Relaxed structures: Pm-3m ScAl3(100) on Fm-3m MgO(100)

1 cell of ScAl3(100) on 2 of MgO(100), with [001] along [001]; the film is strained by +2.6% and +2.6% in the plane and −1.5% along its normal. The learned potential PET-MAD placed the film on the substrate, for up to three pairs of terminations. DFT then relaxed up to 6 Å on each side of the interface, with the rest of the substrate held and the rest of the film rigid, and the same atoms of each slab alone.

The interface (9 Al, 18 Mg, 18 O and 3 Sc atoms), relaxed in r2SCAN+rVV10:
48
Lattice="2.9591 2.9591 0 -2.9591 2.9591 0 0 0 43.2" pbc="T T F"
O 1.477 1.479 6.962
Mg -0.003 2.959 6.978
Mg 2.956 2.959 6.978
O 1.477 4.438 6.962
Mg 1.477 1.479 9.066
O -0.003 2.958 9.085
O 2.956 2.959 9.085
Mg 1.477 4.439 9.066
O 1.478 1.479 11.178
Mg -0.002 2.959 11.161
Mg 2.957 2.959 11.161
O 1.478 4.438 11.178
O 0 0 13.261
Mg -1.48 1.48 13.261
Mg 1.48 1.48 13.261
O 0 2.959 13.261
Mg 0 0 15.353
O -1.48 1.48 15.353
O 1.48 1.48 15.353
Mg 0 2.959 15.353
O 0 0 17.446
Mg -1.48 1.48 17.446
Mg 1.48 1.48 17.446
O 0 2.959 17.446
O -1.479 1.479 19.548
Mg -2.959 2.959 19.542
Mg 0 2.959 19.542
O -1.479 4.438 19.54
Mg -1.478 1.479 21.637
O -2.958 2.958 21.649
O 0.001 2.959 21.649
Mg -1.479 4.438 21.631
O -1.478 4.438 23.623
Mg -2.958 2.958 23.781
Mg 0.001 2.958 23.781
O -1.478 1.479 23.953
Sc -1.477 1.478 26.224
Al -1.477 4.436 26.419
Al -2.956 2.957 28.296
Al 0.003 2.957 28.296
Sc -1.476 1.477 30.314
Al -1.476 4.436 30.313
Al -2.954 2.955 32.343
Al 0.003 2.958 32.342
Sc 1.481 4.434 34.336
Al -1.476 4.436 34.403
Al -2.954 2.959 36.389
Al 0.002 2.957 36.385

The strained slab of Pm-3m ScAl3(100) alone (9 Al and 3 Sc atoms), relaxed in r2SCAN+rVV10:
12
Lattice="2.9591 2.9591 0 -2.9591 2.9591 0 0 0 24" pbc="T T F"
Sc -1.468 1.472 6.938
Al -1.468 4.431 7.038
Al -2.947 2.951 8.947
Al 0.012 2.951 8.947
Sc -1.467 1.471 10.971
Al -1.468 4.43 10.976
Al -2.946 2.949 12.993
Al 0.011 2.952 12.993
Sc -1.469 1.469 14.987
Al -1.468 4.43 15.053
Al -2.946 2.953 17.04
Al 0.011 2.951 17.036

The interface (9 Al, 18 Mg, 18 O and 3 Sc atoms), relaxed in r2SCAN+rVV10:
48
Lattice="2.9591 2.9591 0 -2.9591 2.9591 0 0 0 43.2" pbc="T T F"
O 1.477 1.479 7.176
Mg -0.003 2.959 7.192
Mg 2.956 2.959 7.192
O 1.477 4.438 7.176
Mg 1.477 1.479 9.28
O -0.003 2.958 9.299
O 2.956 2.959 9.299
Mg 1.477 4.439 9.28
O 1.478 1.479 11.392
Mg -0.002 2.959 11.375
Mg 2.957 2.959 11.375
O 1.478 4.438 11.392
O 0 0 13.475
Mg -1.48 1.48 13.475
Mg 1.48 1.48 13.475
O 0 2.959 13.475
Mg 0 0 15.567
O -1.48 1.48 15.567
O 1.48 1.48 15.567
Mg 0 2.959 15.567
O 0 0 17.659
Mg -1.48 1.48 17.659
Mg 1.48 1.48 17.659
O 0 2.959 17.659
Mg 0 0 19.753
O -1.479 1.48 19.758
Mg 0 2.959 19.753
O -1.479 4.438 19.758
Mg -1.478 1.479 21.846
Mg -1.478 4.439 21.846
O -2.958 2.959 21.858
O 0.001 2.959 21.859
O -1.478 1.479 23.944
O -1.478 4.438 23.944
Mg -2.957 2.959 23.98
Mg 0.002 2.959 23.978
Al -1.477 1.479 26.108
Al -1.477 4.438 26.108
Al -2.956 2.959 28.106
Sc 0.003 2.959 28.093
Al -1.476 1.479 30.165
Al -1.475 4.438 30.165
Al -2.954 2.959 32.187
Sc 0.003 2.959 32.181
Al -1.476 1.484 34.229
Al -1.475 4.443 34.229
Al -2.955 2.962 36.197
Sc 0.001 2.962 36.208

The strained slab of Pm-3m ScAl3(100) alone (9 Al and 3 Sc atoms), relaxed in r2SCAN+rVV10:
12
Lattice="2.9591 2.9591 0 -2.9591 2.9591 0 0 0 24" pbc="T T F"
Al -1.469 1.478 6.926
Al -1.469 4.438 6.926
Al -2.948 2.958 8.916
Sc 0.011 2.958 8.978
Al -1.468 1.478 11.007
Al -1.469 4.437 11.007
Al -2.946 2.958 13.02
Sc 0.011 2.957 13.014
Al -1.469 1.482 15.062
Al -1.468 4.441 15.062
Al -2.948 2.961 17.031
Sc 0.008 2.96 17.041
